Relaxed structures: Cu(111) on VC(110) (rock salt structure)

The metal film is strained to fit the substrate, and the learned potential PET-MAD placed it. DFT then relaxed the substrate's upper half and the film's two nearest planes, with the rest of the film rigid.

The substrate's slab alone (30 C and 30 V atoms), relaxed in r2SCAN+rVV10:
60
Lattice="-5.8524 4.1383 0 -2.9262 -8.2766 0 0 0 26.7387" pbc="T T F"
C -5.851 -6.204 5.5
C -2.925 -6.204 5.5
C -5.851 -2.066 5.5
C -2.925 -2.066 5.5
C -5.851 2.072 5.5
V -8.777 -4.138 5.727
V -5.851 -4.138 5.727
V -2.925 -4.138 5.727
V -5.851 0.001 5.727
V -2.925 0.001 5.727
V -4.388 -6.206 6.954
C -7.315 -4.137 6.979
C -4.389 -4.137 6.979
C -1.462 -4.137 6.979
V -7.314 -2.068 6.954
V -4.388 -2.068 6.954
V -1.462 -2.068 6.954
C -4.389 0.001 6.979
C -1.462 0.001 6.979
V -4.388 2.07 6.954
C -2.926 -6.207 8.469
V -5.852 -4.138 8.469
V -2.926 -4.138 8.469
C -5.852 -2.069 8.469
C -2.926 -2.069 8.469
V -5.852 0 8.469
V -2.926 0 8.469
V 0 0 8.469
C -5.852 2.069 8.469
C -2.926 2.069 8.469
V -4.389 -6.206 9.92
C -7.315 -4.138 9.918
C -4.389 -4.138 9.918
C -1.463 -4.138 9.918
V -7.316 -2.068 9.92
V -4.389 -2.068 9.92
V -1.463 -2.068 9.92
C -4.389 0.001 9.918
C -1.463 0.001 9.918
V -4.389 2.07 9.92
C -2.926 -6.208 11.415
V -5.853 -4.139 11.442
V -2.926 -4.139 11.442
C -5.853 -2.07 11.415
C -2.926 -2.07 11.415
V -5.853 -0.001 11.442
V -2.926 -0.001 11.442
V 0 -0.001 11.442
C -5.853 2.068 11.415
C -2.926 2.068 11.415
V -4.39 -6.208 12.665
V -7.316 -2.07 12.665
V -4.39 -2.07 12.665
V -1.463 -2.07 12.665
V -4.39 2.068 12.665
C -7.316 -4.139 12.893
C -4.39 -4.139 12.893
C -1.463 -4.139 12.893
C -4.39 -0.001 12.893
C -1.463 -0.001 12.893

The strained film alone (48 Cu atoms), relaxed in r2SCAN+rVV10:
48
Lattice="-5.8524 4.1383 0 -2.9262 -8.2766 0 0 0 26.7387" pbc="T T F"
Cu -2.979 -6.515 15.076
Cu -4.93 -5.136 15.076
Cu -2.735 -4.101 15.076
Cu -6.881 -3.757 15.076
Cu -4.686 -2.722 15.076
Cu -2.491 -1.687 15.076
Cu -6.637 -1.343 15.076
Cu -0.297 -0.653 15.076
Cu -4.442 -0.308 15.076
Cu -2.247 0.727 15.076
Cu -6.393 1.071 15.076
Cu -4.198 2.106 15.076
Cu -4.369 -6.41 17.182
Cu -2.174 -5.375 17.182
Cu -6.32 -5.03 17.182
Cu -4.125 -3.996 17.182
Cu -8.27 -3.651 17.182
Cu -1.93 -2.961 17.182
Cu -6.076 -2.616 17.182
Cu -3.881 -1.582 17.182
Cu -1.686 -0.547 17.182
Cu -5.832 -0.202 17.182
Cu -3.637 0.832 17.182
Cu -5.588 2.212 17.182
Cu -3.563 -5.268 19.287
Cu -5.514 -3.888 19.287
Cu -3.32 -2.854 19.287
Cu -7.465 -2.509 19.287
Cu -1.125 -1.819 19.287
Cu -5.27 -1.474 19.287
Cu -3.076 -0.44 19.287
Cu -7.221 -0.095 19.287
Cu -0.881 0.595 19.287
Cu -5.027 0.94 19.287
Cu -2.832 1.974 19.287
Cu -4.783 3.354 19.287
Cu -2.994 -6.532 21.343
Cu -4.945 -5.153 21.343
Cu -2.751 -4.118 21.343
Cu -6.896 -3.773 21.343
Cu -4.701 -2.739 21.343
Cu -2.507 -1.704 21.343
Cu -6.652 -1.359 21.343
Cu -0.312 -0.67 21.343
Cu -4.458 -0.325 21.343
Cu -2.263 0.71 21.343
Cu -6.408 1.054 21.343
Cu -4.214 2.089 21.343
